Relaxed structures: amorphous C65B18N17 at 2.440 g/cm³

A learned potential made each cell by melting and quenching, and DFT then relaxed it at 0 K.

A cell of the glass, at a fixed density (B19C66N17), relaxed in r2SCAN+rVV10:
102
Lattice="9.4403 0 0 0 9.4403 0 0 0 9.4403" pbc="T T T"
B 7.89 0.905 0.242
N 4.001 3.504 0.234
B 5.4 3.481 0.173
C 8.307 8.901 0.165
C 8.532 4.267 0.494
C 9.236 1.803 0.554
C 5.701 9.281 0.6
B 1.111 7.894 0.659
C 6.43 1.055 0.775
B 2.623 3.724 0.836
N 3.443 8.334 0.821
C 7.611 6.714 1.101
N 9.354 8.683 1.148
C 8.971 3.149 1.207
C 8.057 5.413 1.265
C 4.517 9.05 1.431
N 6.304 3.406 1.481
C 2.293 8.286 1.531
B 0.046 0.688 1.615
C 5.969 2.072 1.666
N 2.252 4.596 1.819
B 8.938 7.781 2.282
C 7.403 7.388 2.414
B 2.917 5.499 2.5
C 9.28 3.31 2.573
C 6.45 4.234 2.628
C 4.315 0.546 2.691
C 7.734 5.104 2.749
C 4.95 8.582 2.774
B 6.51 8.572 2.795
C 5.213 1.774 2.914
C 2.207 8.9 2.902
N 0.005 1.005 3.014
N 3.558 6.367 3.244
C 2.971 0.585 3.265
C 0.465 2.294 3.28
C 8.859 4.364 3.376
N 7.096 0.193 3.464
C 0.271 7.495 3.536
C 7.503 6.397 3.609
B 4.215 7.471 3.629
C 4.715 2.947 3.682
C 5.555 4.111 3.666
B 8.267 0.914 3.849
B 6.476 1.413 3.843
C 1.346 8.269 3.92
B 2.617 1.799 4.235
C 1.288 2.553 4.347
C 8.718 6.961 4.525
N 7.558 2.036 4.58
C 3.681 2.874 4.567
C 9.424 4.609 4.635
C 5.463 5.081 4.718
C 6.443 6.171 4.733
C 1.126 3.831 4.937
N 4.633 7.811 5.107
C 5.975 7.486 5.22
C 1.442 8.646 5.344
C 3.454 4.014 5.438
C 8.379 8.132 5.448
C 8.998 5.738 5.534
B 7.804 2.939 5.725
C 2.142 4.403 5.751
C 4.508 4.935 5.753
C 6.983 8.331 5.757
C 4.052 8.855 5.822
B 7.402 5.51 6.037
C 0.126 8.797 5.975
C 2.6 9.148 6.061
N 7.171 4.074 6.307
C 5.024 0.161 6.49
C 6.405 9.361 6.487
C 1.868 5.511 6.603
N 8.783 2.438 6.711
C 0.503 5.993 6.693
C 4.37 5.779 6.952
C 0.066 0.265 7.091
C 7.048 1.011 7.098
C 8.394 1.156 7.057
C 2.405 0.571 7.222
N 4.768 1.299 7.203
C 2.975 6.046 7.361
N 6.949 6.247 7.404
B 5.958 2.017 7.569
B 3.48 1.523 7.656
C 5.473 6.416 7.691
C 1.138 0.856 7.763
B 7.208 3.943 7.784
B 9.266 3.025 7.942
C 0.036 6.696 7.863
C 7.996 6.881 8.096
N 6.081 3.236 8.344
C 2.575 6.912 8.438
N 8.481 4.084 8.532
B 3.213 2.68 8.745
C 5.063 7.324 8.731
C 0.795 2.061 8.767
C 1.162 7.154 8.78
C 3.67 7.547 9.115
N 1.939 2.775 9.317
C 7.522 7.656 9.319
C 6.073 8.136 9.306

A cell of the glass, at a fixed density (B17C64N17), relaxed in r2SCAN+rVV10:
98
Lattice="9.3227 0 0 0 9.3227 0 0 0 9.3227" pbc="T T T"
N 2.261 1.908 0.026
C 0.217 6.009 0.104
C 6.215 6.496 0.137
C 7.214 7.453 0.106
C 4.872 7.024 0.196
C 8.629 7.207 0.192
C 2.531 6.929 0.529
C 7.417 0.63 0.624
B 5.008 1.335 0.816
C 3.8 6.566 1.014
C 8.72 0.884 1.087
B 2.525 1.085 1.127
C 1.222 6.576 1.106
C 0.125 7.8 1.323
C 0.378 9.287 1.359
N 3.878 0.781 1.495
C 6.417 1.326 1.484
C 9.013 2.116 1.819
C 6.741 2.709 2.013
C 1.415 0.673 2.154
C 8.08 3.107 2.182
C 0.999 5.559 2.184
C 4.055 5.695 2.213
C 1.783 4.477 2.415
C 0.877 2.05 2.466
C 3.23 4.604 2.521
N 8.72 7.457 2.579
B 4.09 0.136 2.718
C 5.838 3.507 2.665
B 6.527 0.351 2.825
C 6.182 4.834 3.139
C 5.262 5.894 3.122
B 0.049 6.284 3.17
C 1.324 3.248 3.325
N 5.328 9.125 3.309
C 1.743 9.229 3.349
C 8.326 3.868 3.379
C 3.6 3.563 3.487
B 8.769 8.626 3.464
N 7.749 0.274 3.642
C 4.866 3.044 3.637
N 3.027 9.018 3.584
C 7.34 4.724 3.928
C 2.532 2.995 4.144
C 0.15 3.64 4.118
C 5.6 6.876 4.103
N 0.826 8.665 4.105
N 0.57 6.217 4.466
C 5.08 8.255 4.517
B 3.534 8.192 4.627
B 1.275 7.337 4.743
B 7.544 1.119 4.798
C 5.179 2.288 4.781
C 7.498 5.58 5.038
C 6.671 6.669 4.971
N 6.48 1.973 5.168
C 2.719 2.181 5.259
N 2.643 7.334 5.299
C 9.255 3.333 5.515
C 4.084 1.849 5.608
C 6.903 7.774 5.84
C 5.885 8.65 5.776
C 1.62 1.553 5.944
C 0.243 1.932 5.855
C 8.497 0.996 6.123
B 3.159 6.37 6.138
C 8.342 5.462 6.215
C 8.64 4.083 6.473
C 4.315 0.887 6.627
C 8.122 7.856 6.554
C 8.879 9.032 6.649
B 6.815 1.54 6.653
C 1.905 0.491 6.81
C 5.709 0.366 6.908
N 3.779 5.619 6.938
C 8.607 6.596 7.013
C 3.242 0.196 7.19
C 0.872 8.932 7.206
N 6.965 2.515 7.754
B 8.088 3.49 7.852
B 3.952 4.708 7.962
C 1.155 7.868 8.029
C 3.454 8.464 8.143
C 0.114 6.872 8.228
C 5.792 8.942 8.26
B 5.777 2.974 8.38
N 2.919 3.79 8.384
N 5.375 4.409 8.479
C 4.718 8.091 8.596
C 2.39 7.746 8.694
B 1.6 3.127 8.785
N 0.218 3.428 8.763
N 7.611 4.578 8.829
B 3.441 2.568 8.89
C 6.42 5.155 8.938
N 4.78 2.126 8.985
B 8.986 4.628 9.239
C 6.885 8.852 9.169

A cell of the glass, at a fixed density (B19C66N17), relaxed in r2SCAN+rVV10:
102
Lattice="9.4403 0 0 0 9.4403 0 0 0 9.4403" pbc="T T T"
N 0.724 3.523 0.25
C 4.894 4.677 0.227
N 7.342 6.776 0.248
B 9.256 4.593 0.296
B 6.915 8.15 0.327
C 7.134 1.745 0.385
C 4.083 6.974 0.456
C 5.585 3.575 0.739
C 2.124 1.828 0.823
C 3.392 9.355 0.894
C 4.515 5.752 1.07
C 0.094 0.267 1.211
C 1.313 2.905 1.229
C 3.577 8.05 1.272
N 8.933 5.396 1.432
B 8.057 6.504 1.426
N 6.294 8.705 1.393
C 7.593 1.744 1.723
C 2.56 0.797 1.808
C 8.771 1.055 2.017
C 5.972 3.511 2.027
B 0.595 5.661 2.25
C 1.181 9.434 2.188
C 2.777 7.626 2.42
C 4.919 5.657 2.463
C 1.469 8.05 2.478
C 6.909 2.62 2.598
C 1.21 3.197 2.658
C 8.461 7.421 2.675
B 6.435 8.78 2.721
C 5.699 4.574 2.848
C 1.202 4.509 3.006
C 0.472 7.068 2.968
C 3.274 1.256 3.132
C 0.157 0.802 3.242
N 7.83 8.355 3.33
C 4.601 6.48 3.583
C 3.231 6.915 3.557
N 5.462 9.35 3.65
B 4.757 1.219 3.681
B 0.984 2.082 3.805
C 7.105 3.077 3.951
C 6.449 4.381 4.015
N 2.48 1.582 4.126
B 8.86 9.17 4.141
C 0.682 4.987 4.239
C 0.81 6.511 4.385
C 2.312 6.701 4.594
C 5.557 6.507 4.678
C 6.502 5.443 4.89
C 9.397 4.12 5.048
C 5.476 9.001 4.984
C 5.248 1.986 5.118
C 6.803 2.258 5.112
C 0.202 2.74 5.059
N 9.233 8.696 5.405
C 5.76 7.683 5.462
B 2.58 1.281 5.582
B 0.15 7.315 5.579
N 3.623 4.297 5.72
C 5.237 0.644 5.813
C 2.814 6.715 5.934
N 2.229 9.368 5.945
B 4.711 3.336 5.971
B 7.493 5.471 6.025
N 8.669 4.648 6.121
C 7.581 1.932 6.202
C 9.015 2.064 6.205
B 3.864 5.674 6.248
B 2.466 3.78 6.412
B 3.024 8.226 6.425
B 0.764 9.285 6.438
N 2.431 2.311 6.576
C 6.45 7.559 6.723
B 1.703 6.033 6.851
N 0.617 7.011 6.937
N 1.503 4.667 7.101
C 7.205 6.463 7.1
C 5.69 0.494 7.176
C 0.34 1.451 7.327
B 0 4.661 7.318
C 6.785 1.569 7.443
C 5.284 3.635 7.389
C 6.495 8.733 7.481
C 0.738 8.205 7.59
C 1.723 1.864 7.705
C 4.353 5.886 7.688
C 3.864 8.281 7.713
C 6.069 2.722 8
C 4.485 0.1 8.052
C 4.792 4.718 8.263
C 9.047 0.953 8.448
N 8.734 5.051 8.504
B 7.764 6.12 8.465
C 4.077 7.057 8.475
C 7.584 0.977 8.629
N 7.217 8.973 8.568
C 2.442 1.536 8.934
N 0.85 8.313 8.884
C 3.576 0.551 9.047
C 0.236 0.033 9.296
C 6.213 2.662 9.373
